Relaxed structures from a DFT study of AlMe3 adsorbed on α-cristobalite SiO2(101) with 2.4 OSiMe3 and 2.4 OH per nm²

They can include metastable forms and reference structures, such as a clean host or a free molecule. Learned potentials proposed many of the starting structures, and made any amorphous part.

A slab (AlC15H57O64Si36), relaxed in r2SCAN+rVV10 with the first 40 atoms held:
173
Lattice="12.8567 0 0 -2.0524 12.6918 0 0 0 33" pbc="T T F"
H 7.08 2.814 5
H 3.353 5.987 5
H -0.375 9.16 5
H 8.755 12.333 5
H 1.73 0.184 5.474
H 10.859 3.357 5.474
H 7.132 6.53 5.474
H 3.405 9.703 5.474
O 5.86 1.102 6.332
O 2.133 4.275 6.332
O 11.262 7.448 6.332
O 7.535 10.621 6.332
Si 6.589 2.542 6.355
Si 2.862 5.715 6.355
Si -0.866 8.888 6.355
Si 8.264 12.061 6.355
Si 2.254 0.294 6.843
O 9.267 0.518 6.773
Si 11.383 3.467 6.843
O 5.539 3.691 6.773
Si 7.656 6.64 6.843
O 1.812 6.864 6.773
Si 3.929 9.813 6.843
O 10.941 10.037 6.773
O 0 2.816 6.898
O 9.129 5.989 6.898
O 5.402 9.162 6.898
O 1.675 12.335 6.898
Si 5.232 0.017 7.345
O 2.383 1.84 7.29
Si 1.505 3.19 7.345
O 11.512 5.013 7.29
Si 10.634 6.363 7.345
O 7.785 8.186 7.29
Si 6.907 9.536 7.345
O 4.058 11.358 7.29
O 7.806 2.577 7.414
O 4.078 5.75 7.414
O 0.351 8.923 7.414
O 9.48 12.096 7.414
Si 9.104 1.723 7.835
Si 5.378 4.894 7.84
Si 1.648 8.067 7.835
O 10.413 2.668 7.865
O 6.683 5.845 7.863
O 2.955 9.015 7.864
Si 10.778 11.234 7.85
O -0.777 12.194 7.867
O 5.256 0.619 8.85
O 10.681 6.992 8.832
O 6.949 10.158 8.843
O 1.511 3.786 8.866
O 8.887 1.121 9.309
O 5.192 4.286 9.318
O 1.429 7.451 9.304
O 10.593 10.634 9.339
O 9.802 4.957 10.228
O 5.995 8.139 10.192
O 2.204 11.332 10.242
Si 4.899 0.118 10.349
O 0.611 1.821 10.336
Si 10.363 6.471 10.325
Si 6.592 9.634 10.331
Si 1.228 3.322 10.39
O 3.714 6.915 10.526
O 11.139 0.597 10.591
O 7.473 3.81 10.597
Si 9.612 1.113 10.745
Si 5.945 4.296 10.746
Si 2.212 7.464 10.713
O -0.061 10.089 10.731
Si -1.585 10.6 10.807
O 3.812 1.102 11.026
O 9.227 7.401 10.993
O 5.474 10.576 11.021
O 0.125 4.247 11.143
Si 12.592 0.818 11.232
Si 8.94 4.028 11.241
O 11.703 6.543 11.216
Si 5.159 7.186 11.199
O 6.222 0.138 11.268
O 2.569 3.371 11.28
O 2.251 8.956 11.33
O 7.894 9.646 11.275
Si 1.438 10.354 11.285
O 9.672 2.594 11.392
O 5.936 5.784 11.386
O -1.576 12.104 11.439
O 8.806 0.109 11.693
O 5.169 3.273 11.709
O 1.438 6.472 11.71
O 10.445 9.612 11.767
Si 3.778 2.472 11.884
Si 0.038 5.692 11.894
Si 9.082 8.746 11.893
Si 5.389 11.956 11.872
O 8.906 4.658 12.73
O 5.033 7.838 12.677
O 12.447 1.482 12.759
H 12.171 2.41 12.802
H 4.736 8.751 12.751
O 1.481 10.943 12.783
H 8.56 5.548 12.852
H 9.123 11.268 13.127
H 0.785 11.49 13.165
H -0.045 8.591 13.26
O 3.577 2.163 13.446
O 8.799 8.294 13.394
O 5.178 11.615 13.423
H 6.412 1.945 13.501
O -0.206 5.515 13.471
H 4.104 5.252 13.691
H 7.834 12.267 13.772
H 8.127 1.745 13.87
H 11.203 8.264 13.901
C 8.816 11.853 13.997
C -0.595 8.267 14.148
H 1.906 0.345 14.169
H 5.536 4.364 14.214
H 2.406 7.161 14.183
C 7.115 1.623 14.271
H -0.899 11.43 14.34
H 1.194 3.893 14.375
Al 12.194 0.517 14.501
C 4.519 4.643 14.498
H 7.232 5.89 14.647
Si 0.045 6.619 14.715
H 6.573 9.905 14.687
C -0.89 12.457 14.729
H 2.337 12.487 14.743
Si 3.52 3.106 14.828
H 5.828 8.306 14.83
H 8.673 11.138 14.812
Si 4.831 12.532 14.783
H -0.429 9.026 14.918
Si 8.271 8.111 14.96
H 7.033 2.311 15.115
H 11.603 2.998 15.096
H 8.925 5.683 15.118
C 1.853 6.869 15.078
H 3.044 10.922 15.126
C 1.727 3.389 15.181
C 6.632 8.943 15.198
H 1.257 2.417 15.344
C 8.033 6.291 15.275
C 3.13 11.997 15.306
H 4.58 5.278 15.385
H 2.343 5.999 15.51
C 11.484 2.019 15.575
H 10.409 1.889 15.741
H 1.941 7.691 15.796
H 9.93 9.765 15.828
H -0.527 12.397 15.76
H 7.043 12.309 15.943
H 10.945 5.821 16.015
H 1.585 3.967 16.096
C 9.547 8.792 16.137
C -0.842 5.935 16.197
H 10.397 8.119 16.245
C 5.99 12.207 16.203
H 5.231 1.949 16.27
C 4.183 2.233 16.328
H 7.716 6.149 16.312
H 6.467 9.114 16.264
H 2.963 12.177 16.368
H -0.454 4.95 16.461
H 3.594 1.345 16.561
H 11.946 2.113 16.562
H 5.834 11.227 16.651
H 7.816 0.265 16.968
H -0.714 6.591 17.062
H 9.091 8.908 17.125
H 4.073 2.928 17.167

A slab (AlC15H57O64Si36), relaxed in r2SCAN+rVV10 with the first 40 atoms held:
173
Lattice="12.8567 0 0 -2.0524 12.6918 0 0 0 33" pbc="T T F"
H 7.08 2.814 5
H 3.353 5.987 5
H -0.375 9.16 5
H 8.755 12.333 5
H 1.73 0.184 5.474
H 10.859 3.357 5.474
H 7.132 6.53 5.474
H 3.405 9.703 5.474
O 5.86 1.102 6.332
O 2.133 4.275 6.332
O 11.262 7.448 6.332
O 7.535 10.621 6.332
Si 6.589 2.542 6.355
Si 2.862 5.715 6.355
Si -0.866 8.888 6.355
Si 8.264 12.061 6.355
Si 2.254 0.294 6.843
O 9.267 0.518 6.773
Si 11.383 3.467 6.843
O 5.539 3.691 6.773
Si 7.656 6.64 6.843
O 1.812 6.864 6.773
Si 3.929 9.813 6.843
O 10.941 10.037 6.773
O 0 2.816 6.898
O 9.129 5.989 6.898
O 5.402 9.162 6.898
O 1.675 12.335 6.898
Si 5.232 0.017 7.345
O 2.383 1.84 7.29
Si 1.505 3.19 7.345
O 11.512 5.013 7.29
Si 10.634 6.363 7.345
O 7.785 8.186 7.29
Si 6.907 9.536 7.345
O 4.058 11.358 7.29
O 7.806 2.577 7.414
O 4.078 5.75 7.414
O 0.351 8.923 7.414
O 9.48 12.096 7.414
Si 9.104 1.723 7.834
Si 5.379 4.894 7.839
Si 1.648 8.067 7.835
O 10.413 2.669 7.865
O 6.683 5.846 7.863
O 2.955 9.015 7.864
Si 10.778 11.235 7.85
O -0.777 12.195 7.867
O 5.251 0.622 8.849
O 10.684 6.997 8.829
O 6.947 10.161 8.842
O 1.515 3.788 8.864
O 8.889 1.123 9.309
O 5.195 4.287 9.317
O 1.431 7.448 9.303
O 10.595 10.635 9.34
O 9.762 4.986 10.222
O 5.946 8.169 10.19
O 2.158 11.362 10.244
Si 4.869 0.141 10.348
O 0.571 1.85 10.335
Si 10.336 6.495 10.322
Si 6.562 9.655 10.331
Si 1.204 3.344 10.389
O 11.122 0.58 10.618
O 7.46 3.793 10.626
O 3.695 6.894 10.562
Si 5.938 4.307 10.75
Si 2.201 7.476 10.72
Si 9.603 1.126 10.751
O -0.079 10.073 10.76
Si -1.595 10.611 10.814
O 3.785 1.141 11.007
O 9.201 7.442 10.963
O 5.451 10.619 11
O 0.103 4.291 11.115
Si 12.581 0.828 11.238
Si 8.933 4.039 11.245
O 11.659 6.566 11.238
Si 5.147 7.194 11.207
O 6.18 0.16 11.284
O 2.53 3.392 11.303
O 2.266 8.979 11.306
O 7.849 9.662 11.294
Si 1.425 10.362 11.289
O 9.691 2.616 11.376
O 5.953 5.804 11.369
O -1.564 12.124 11.426
O 8.767 0.155 11.705
O 5.137 3.309 11.716
O 1.396 6.521 11.729
O 10.407 9.65 11.777
Si 3.752 2.497 11.887
Si 0.008 5.718 11.895
Si 9.053 8.769 11.89
Si 5.359 11.985 11.871
O 8.916 4.666 12.736
O 5.038 7.839 12.69
O 12.446 1.491 12.767
H 12.166 2.417 12.811
H 4.724 8.745 12.773
O 1.481 10.939 12.792
H 8.546 5.544 12.87
H 9.038 11.346 13.05
H 0.779 11.468 13.191
H -0.049 8.588 13.275
O 8.785 8.29 13.387
O 5.149 11.632 13.42
H 6.47 1.984 13.475
O 3.564 2.178 13.45
O -0.228 5.511 13.47
H 4.011 5.283 13.623
H 7.791 12.309 13.812
H 8.172 1.75 13.886
H 11.184 8.266 13.879
C 8.779 11.877 13.969
H 5.471 4.441 14.147
C -0.619 8.263 14.149
H 1.88 0.326 14.153
H 2.379 7.131 14.232
C 7.149 1.648 14.262
H -0.931 11.412 14.323
H 1.147 3.877 14.384
C 4.451 4.703 14.438
Al 12.176 0.512 14.5
H 6.555 9.922 14.647
H 7.181 5.918 14.652
Si 0.004 6.61 14.722
H 8.667 11.114 14.744
C -0.913 12.437 14.717
H 2.314 12.614 14.7
Si 3.497 3.148 14.814
Si 4.807 12.565 14.772
H 5.803 8.335 14.866
H -0.468 9.018 14.925
Si 8.249 8.125 14.952
H 7.06 2.34 15.102
H 11.553 2.982 15.103
H 8.872 5.689 15.122
C 1.806 6.856 15.12
H 2.955 11.023 15.094
C 1.699 3.38 15.181
C 6.621 8.979 15.191
H 1.26 2.392 15.334
H 4.509 5.36 15.309
C 7.989 6.31 15.276
C 3.081 12.094 15.273
C 11.474 2.004 15.594
H 2.28 5.991 15.576
H -0.541 12.371 15.744
H 10.409 1.85 15.799
H 1.883 7.689 15.826
H 9.917 9.772 15.814
H 10.885 5.809 15.994
H 6.992 12.213 15.959
H 1.544 3.941 16.104
C 9.53 8.801 16.127
H 5.257 2.058 16.249
C -0.904 5.922 16.189
H 10.377 8.125 16.235
C 5.931 12.195 16.209
C 4.21 2.341 16.328
H 7.672 6.178 16.316
H 6.484 9.193 16.253
H 2.91 12.283 16.333
H -0.518 4.936 16.454
H 3.634 1.462 16.621
H 11.971 2.118 16.563
H 5.699 11.237 16.675
H 7.806 0.282 16.958
H 4.126 3.074 17.138
H -0.787 6.574 17.059
H 9.077 8.923 17.115

A slab (AlC15H57O64Si36), relaxed in r2SCAN+rVV10 with the first 40 atoms held:
173
Lattice="12.8567 0 0 -2.0524 12.6918 0 0 0 33" pbc="T T F"
H 7.08 2.814 5
H 3.353 5.987 5
H -0.375 9.16 5
H 8.755 12.333 5
H 1.73 0.184 5.474
H 10.859 3.357 5.474
H 7.132 6.53 5.474
H 3.405 9.703 5.474
O 5.86 1.102 6.332
O 2.133 4.275 6.332
O 11.262 7.448 6.332
O 7.535 10.621 6.332
Si 6.589 2.542 6.355
Si 2.862 5.715 6.355
Si -0.866 8.888 6.355
Si 8.264 12.061 6.355
Si 2.254 0.294 6.843
O 9.267 0.518 6.773
Si 11.383 3.467 6.843
O 5.539 3.691 6.773
Si 7.656 6.64 6.843
O 1.812 6.864 6.773
Si 3.929 9.813 6.843
O 10.941 10.037 6.773
O 0 2.816 6.898
O 9.129 5.989 6.898
O 5.402 9.162 6.898
O 1.675 12.335 6.898
Si 5.232 0.017 7.345
O 2.383 1.84 7.29
Si 1.505 3.19 7.345
O 11.512 5.013 7.29
Si 10.634 6.363 7.345
O 7.785 8.186 7.29
Si 6.907 9.536 7.345
O 4.058 11.358 7.29
O 7.806 2.577 7.414
O 4.078 5.75 7.414
O 0.351 8.923 7.414
O 9.48 12.096 7.414
Si 9.104 1.723 7.835
Si 5.378 4.894 7.84
Si 1.648 8.067 7.835
O 10.413 2.668 7.865
O 6.683 5.845 7.863
O 2.955 9.015 7.864
Si 10.778 11.234 7.85
O -0.777 12.194 7.867
O 5.255 0.62 8.85
O 10.686 6.993 8.831
O 6.95 10.158 8.843
O 1.512 3.784 8.866
O 8.887 1.123 9.31
O 5.191 4.287 9.318
O 1.427 7.45 9.303
O 10.592 10.635 9.339
O 9.773 4.972 10.222
O 5.964 8.156 10.19
O 2.174 11.348 10.24
Si 4.879 0.13 10.348
O 0.583 1.835 10.338
Si 10.344 6.482 10.322
Si 6.573 9.645 10.331
Si 1.209 3.332 10.391
O 3.698 6.903 10.545
O 11.124 0.585 10.611
O 7.46 3.799 10.616
Si 2.201 7.47 10.716
O -0.075 10.079 10.748
Si 9.602 1.12 10.751
Si 5.936 4.303 10.75
Si -1.595 10.604 10.811
O 3.793 1.125 11.011
O 9.205 7.425 10.966
O 5.458 10.602 11.003
O 0.106 4.271 11.124
Si 12.581 0.82 11.239
Si 8.931 4.035 11.244
O 11.668 6.553 11.235
Si 5.147 7.191 11.203
O 6.191 0.148 11.281
O 2.539 3.38 11.298
O 2.256 8.968 11.317
O 7.863 9.654 11.291
Si 1.427 10.358 11.287
O 9.678 2.607 11.385
O 5.94 5.796 11.378
O -1.575 12.112 11.435
O 8.777 0.137 11.702
O 5.144 3.296 11.716
O 1.408 6.499 11.719
O 10.42 9.629 11.771
Si 3.759 2.483 11.887
Si 0.016 5.704 11.895
Si 9.062 8.754 11.888
Si 5.367 11.97 11.872
O 8.907 4.667 12.733
O 5.027 7.84 12.682
O 12.442 1.481 12.769
H 12.158 2.405 12.815
H 4.721 8.749 12.761
O 1.479 10.944 12.786
H 8.552 5.551 12.86
H 9.086 11.277 13.112
H 0.777 11.474 13.18
H -0.047 8.583 13.266
O 3.569 2.16 13.448
O 8.79 8.275 13.385
O 5.161 11.613 13.42
H 6.414 1.948 13.503
O -0.218 5.507 13.472
H 4.098 5.257 13.709
H 7.816 12.288 13.774
H 8.126 1.744 13.89
H 11.197 8.257 13.895
C 8.793 11.858 13.99
C -0.603 8.259 14.15
H 1.895 0.326 14.167
H 5.528 4.36 14.226
H 2.397 7.144 14.197
C 7.109 1.62 14.279
H -0.915 11.411 14.322
H 1.183 3.888 14.376
Al 12.186 0.503 14.505
C 4.511 4.639 14.51
H 7.236 5.888 14.717
Si 0.031 6.609 14.719
H 6.556 9.888 14.678
C -0.902 12.433 14.722
H 2.319 12.504 14.737
Si 3.509 3.102 14.831
H 5.833 8.28 14.84
H 8.642 11.138 14.799
Si 4.814 12.529 14.782
H -0.442 9.016 14.922
Si 8.278 8.116 14.959
H 7.018 2.304 15.125
H 11.584 2.978 15.115
H 8.949 5.693 15.113
C 1.839 6.855 15.09
H 3.012 10.931 15.115
C 1.714 3.379 15.179
C 6.63 8.932 15.197
H 1.248 2.404 15.332
C 8.062 6.299 15.304
C 3.108 12.005 15.299
H 4.574 5.265 15.404
H 2.324 5.986 15.528
C 11.484 1.997 15.595
H 9.978 9.771 15.742
H 10.414 1.855 15.782
H 1.924 7.679 15.806
H -0.537 12.36 15.752
H 7.02 12.275 15.949
H 10.926 5.828 16.024
H 1.566 3.947 16.099
C 9.557 8.835 16.112
C -0.859 5.928 16.2
C 5.965 12.188 16.205
H 5.219 1.95 16.281
C 4.17 2.233 16.335
H 10.383 8.144 16.281
H 6.47 9.11 16.263
H 7.795 6.166 16.357
H 2.941 12.183 16.362
H -0.481 4.937 16.458
H 3.582 1.346 16.572
H 11.965 2.095 16.573
H 5.794 11.21 16.652
H 7.8 0.248 16.971
H -0.718 6.578 17.068
H 9.092 9.037 17.081
H 4.059 2.933 17.169

A slab (AlC15H57O64Si36), relaxed in r2SCAN+rVV10 with the first 40 atoms held:
173
Lattice="12.8567 0 0 -2.0524 12.6918 0 0 0 33" pbc="T T F"
H 7.08 2.814 5
H 3.353 5.987 5
H -0.375 9.16 5
H 8.755 12.333 5
H 1.73 0.184 5.474
H 10.859 3.357 5.474
H 7.132 6.53 5.474
H 3.405 9.703 5.474
O 5.86 1.102 6.332
O 2.133 4.275 6.332
O 11.262 7.448 6.332
O 7.535 10.621 6.332
Si 6.589 2.542 6.355
Si 2.862 5.715 6.355
Si -0.866 8.888 6.355
Si 8.264 12.061 6.355
Si 2.254 0.294 6.843
O 9.267 0.518 6.773
Si 11.383 3.467 6.843
O 5.539 3.691 6.773
Si 7.656 6.64 6.843
O 1.812 6.864 6.773
Si 3.929 9.813 6.843
O 10.941 10.037 6.773
O 0 2.816 6.898
O 9.129 5.989 6.898
O 5.402 9.162 6.898
O 1.675 12.335 6.898
Si 5.232 0.017 7.345
O 2.383 1.84 7.29
Si 1.505 3.19 7.345
O 11.512 5.013 7.29
Si 10.634 6.363 7.345
O 7.785 8.186 7.29
Si 6.907 9.536 7.345
O 4.058 11.358 7.29
O 7.806 2.577 7.414
O 4.078 5.75 7.414
O 0.351 8.923 7.414
O 9.48 12.096 7.414
Si 9.103 1.721 7.839
Si 5.376 4.892 7.846
Si 1.648 8.07 7.835
O 10.41 2.67 7.867
O 6.681 5.844 7.866
O 2.958 9.015 7.865
Si 10.777 11.234 7.854
O -0.774 12.189 7.865
O 5.282 0.63 8.84
O 10.679 7 8.828
O 6.959 10.152 8.842
O 1.507 3.805 8.852
O 8.886 1.121 9.318
O 5.17 4.294 9.33
O 1.417 7.488 9.317
O 10.585 10.635 9.342
O 9.618 5.063 10.219
O 5.889 8.216 10.233
O 2.107 11.399 10.222
Si 4.834 0.174 10.322
O 0.472 1.887 10.284
Si 10.256 6.548 10.316
Si 6.518 9.702 10.328
Si 1.11 3.37 10.362
O 3.636 6.935 10.622
O 11.08 0.578 10.697
O 7.37 3.771 10.707
Si 9.58 1.16 10.772
Si 5.859 4.324 10.791
Si 2.142 7.524 10.754
O -0.117 10.083 10.792
Si -1.623 10.665 10.826
O 3.731 1.204 10.893
O 9.144 7.564 10.897
O 5.4 10.72 10.896
O 0.022 4.373 11.024
Si 5.098 7.227 11.243
O 6.099 0.208 11.324
Si 12.553 0.882 11.293
O 2.413 3.419 11.317
Si 8.862 4.072 11.257
O 11.541 6.599 11.285
O 7.763 9.745 11.349
Si 1.387 10.415 11.292
O 9.661 2.671 11.353
O 5.902 5.833 11.383
O 2.216 9.026 11.361
O -1.541 12.183 11.387
O 1.298 6.586 11.744
O 8.704 0.238 11.758
Si 3.64 2.509 11.842
O 5.002 3.377 11.774
O 10.333 9.757 11.811
Si 5.309 12.032 11.841
Si -0.076 5.748 11.877
Si 8.998 8.845 11.88
O 8.868 4.701 12.749
O 5.008 7.85 12.737
O 12.509 1.492 12.793
H 4.651 8.738 12.845
O 1.436 11.06 12.782
H 8.478 5.571 12.879
H 1.026 11.921 12.915
H 11.908 2.219 12.986
H 0.033 8.59 13.283
O 3.397 2.013 13.354
O 8.725 8.309 13.363
O 5.126 11.572 13.369
O -0.286 5.496 13.454
H 7.626 1.934 13.804
H 11.24 8.309 13.83
H 5.893 1.62 13.933
C -0.572 8.272 14.135
H 10.187 2.111 14.23
H 3.989 4.971 14.168
H 2.392 6.895 14.299
C 6.85 1.502 14.444
H 0.961 3.745 14.373
H 11.107 3.597 14.49
H 6.376 9.774 14.501
H 5.315 3.945 14.712
H 7.135 5.892 14.651
Si -0.04 6.587 14.706
Si 5.187 12.41 14.811
H 7.66 12.505 14.752
H 0.912 2.052 14.875
Si 3.207 2.708 14.853
C 4.279 4.228 14.915
Si 8.181 8.116 14.92
H -0.426 9.016 14.923
H 10.371 12.336 14.867
C 10.632 2.749 14.998
H 5.721 8.21 14.979
C 1.382 3.025 15.074
H 8.837 5.681 15.088
C 1.762 6.67 15.163
C 6.524 8.923 15.166
C 7.953 6.297 15.255
H 6.829 2.099 15.359
H 2.966 11.553 15.458
C 6.909 12.355 15.532
H 9.793 3.188 15.55
H 2.12 5.746 15.615
H 9.689 9.886 15.754
H 4.248 4.712 15.893
H 1.906 7.472 15.893
C 3.96 11.549 15.909
C 10.448 12.667 15.905
H 3.175 0.526 16.009
H 10.783 5.874 15.955
H 4.263 10.507 16.032
H 1.178 3.355 16.097
H 10.356 8.297 16.114
C 9.432 8.871 16.068
H 7.142 11.427 16.051
H 9.065 0.485 16.248
H 4.757 1.287 16.188
C 3.687 1.48 16.159
Al 11.846 1.797 16.215
C 11.85 5.961 16.163
H 6.434 9.276 16.196
H -1.367 12.544 16.22
H 7.658 6.175 16.302
H -0.651 4.973 16.462
H 9.865 11.973 16.519
H 3.89 11.998 16.902
H -0.882 6.628 17.02
H 3.388 1.859 17.141
H 9.023 8.928 17.081
C 12.095 2.469 18.042
H 11.825 3.516 18.197
H 0.262 2.33 18.404
H 11.461 1.88 18.717

A slab (C12H48O64Si36), relaxed in r2SCAN+rVV10 with the first 40 atoms held:
160
Lattice="12.8567 0 0 -2.0524 12.6918 0 0 0 29" pbc="T T F"
H 7.08 2.814 5
H 3.353 5.987 5
H -0.375 9.16 5
H 8.755 12.333 5
H 1.73 0.184 5.474
H 10.859 3.357 5.474
H 7.132 6.53 5.474
H 3.405 9.703 5.474
O 5.86 1.102 6.332
O 2.133 4.275 6.332
O 11.262 7.448 6.332
O 7.535 10.621 6.332
Si 6.589 2.542 6.355
Si 2.862 5.715 6.355
Si -0.866 8.888 6.355
Si 8.264 12.061 6.355
Si 2.254 0.294 6.843
O 9.267 0.518 6.773
Si 11.383 3.467 6.843
O 5.539 3.691 6.773
Si 7.656 6.64 6.843
O 1.812 6.864 6.773
Si 3.929 9.813 6.843
O 10.941 10.037 6.773
O 0 2.816 6.898
O 9.129 5.989 6.898
O 5.402 9.162 6.898
O 1.675 12.335 6.898
Si 5.232 0.017 7.345
O 2.383 1.84 7.29
Si 1.505 3.19 7.345
O 11.512 5.013 7.29
Si 10.634 6.363 7.345
O 7.785 8.186 7.29
Si 6.907 9.536 7.345
O 4.058 11.358 7.29
O 7.806 2.577 7.414
O 4.078 5.75 7.414
O 0.351 8.923 7.414
O 9.48 12.096 7.414
Si 9.104 1.722 7.835
Si 5.376 4.891 7.847
Si 1.649 8.069 7.839
O 10.41 2.671 7.866
O 6.681 5.844 7.866
O 2.957 9.016 7.865
Si 10.778 11.235 7.854
O -0.774 12.19 7.865
O 5.282 0.634 8.837
O 10.677 7.001 8.828
O 6.939 10.149 8.847
O 1.518 3.801 8.851
O 8.881 1.123 9.31
O 5.179 4.294 9.333
O 1.429 7.486 9.323
O 10.588 10.64 9.345
O 9.6 5.072 10.216
O 2.112 11.41 10.234
Si 4.835 0.188 10.321
O 0.479 1.891 10.303
Si 10.244 6.554 10.315
O 5.871 8.228 10.26
Si 6.506 9.712 10.34
Si 1.117 3.374 10.36
O 11.089 0.575 10.661
O 7.37 3.764 10.734
O 3.63 6.934 10.673
Si 9.593 1.164 10.754
Si 5.86 4.324 10.799
Si 2.135 7.528 10.771
O -0.113 10.095 10.795
Si -1.622 10.671 10.83
O 3.729 1.221 10.878
O 9.135 7.573 10.891
O 5.396 10.729 10.932
O 0.019 4.383 10.99
O 6.101 0.23 11.318
Si 12.546 0.884 11.296
O 9.684 2.676 11.331
O 2.409 3.431 11.326
Si 8.87 4.069 11.259
O 11.526 6.599 11.29
Si 5.101 7.227 11.273
O 7.764 9.758 11.347
Si 1.388 10.425 11.302
O 5.912 5.835 11.385
O 2.21 9.033 11.37
O -1.553 12.184 11.403
O 8.716 0.249 11.74
Si 3.635 2.513 11.846
O 4.994 3.386 11.783
O 1.274 6.601 11.76
O 10.34 9.753 11.81
Si 5.312 12.062 11.848
Si -0.089 5.741 11.867
Si 8.997 8.855 11.875
O 12.448 1.485 12.8
O 8.909 4.68 12.76
O 5.045 7.831 12.778
O 1.433 11.063 12.794
H 12.067 2.361 12.916
H 8.47 5.52 12.922
H 4.661 8.705 12.906
H 1.086 11.952 12.923
O 3.39 1.992 13.347
O -0.308 5.42 13.428
O 8.731 8.329 13.363
H 0.025 8.509 13.412
O 5.14 11.677 13.398
H 7.659 2.118 13.653
H 11.196 8.228 13.843
H 5.97 1.711 13.962
H 3.898 4.953 14.177
C -0.638 8.163 14.21
H 9.887 0.311 14.3
C 6.978 1.663 14.378
H 0.941 3.637 14.396
H 6.398 9.865 14.354
H 6.905 6.036 14.472
H 2.284 6.829 14.484
H 5.262 3.966 14.699
Si -0.147 6.449 14.739
Si 5.441 12.605 14.758
Si 3.185 2.665 14.86
C 4.221 4.214 14.915
Si 8.117 8.142 14.891
H -0.531 8.87 15.036
H 0.835 2.003 15.051
C 1.371 2.952 15.128
H 8.532 5.652 15.071
H 5.683 8.461 15.141
C 6.553 9.119 15.133
C 7.264 12.616 15.149
C 7.698 6.347 15.16
H 7.007 2.286 15.276
C 1.623 6.536 15.303
H 7.66 11.633 15.402
H 1.986 5.597 15.716
H 10.588 5.695 15.77
H 3.386 11.748 15.809
H 4.186 4.693 15.896
H 9.684 9.773 15.885
H 3.302 0.458 15.965
H 9.505 0.587 15.998
H 4.841 1.309 16.128
C 3.76 1.436 16.128
H 1.192 3.361 16.125
C 11.635 5.723 16.072
H 1.71 7.3 16.083
H 10.286 8.134 16.13
C 9.386 8.745 16.111
H 6.595 9.639 16.092
C 4.429 11.838 16.117
H 7.289 6.238 16.169
H 11.946 4.697 16.279
H 4.79 10.837 16.352
H 11.706 6.29 17.003
H 4.461 12.433 17.033
H 3.464 1.773 17.126
H 8.955 8.738 17.116
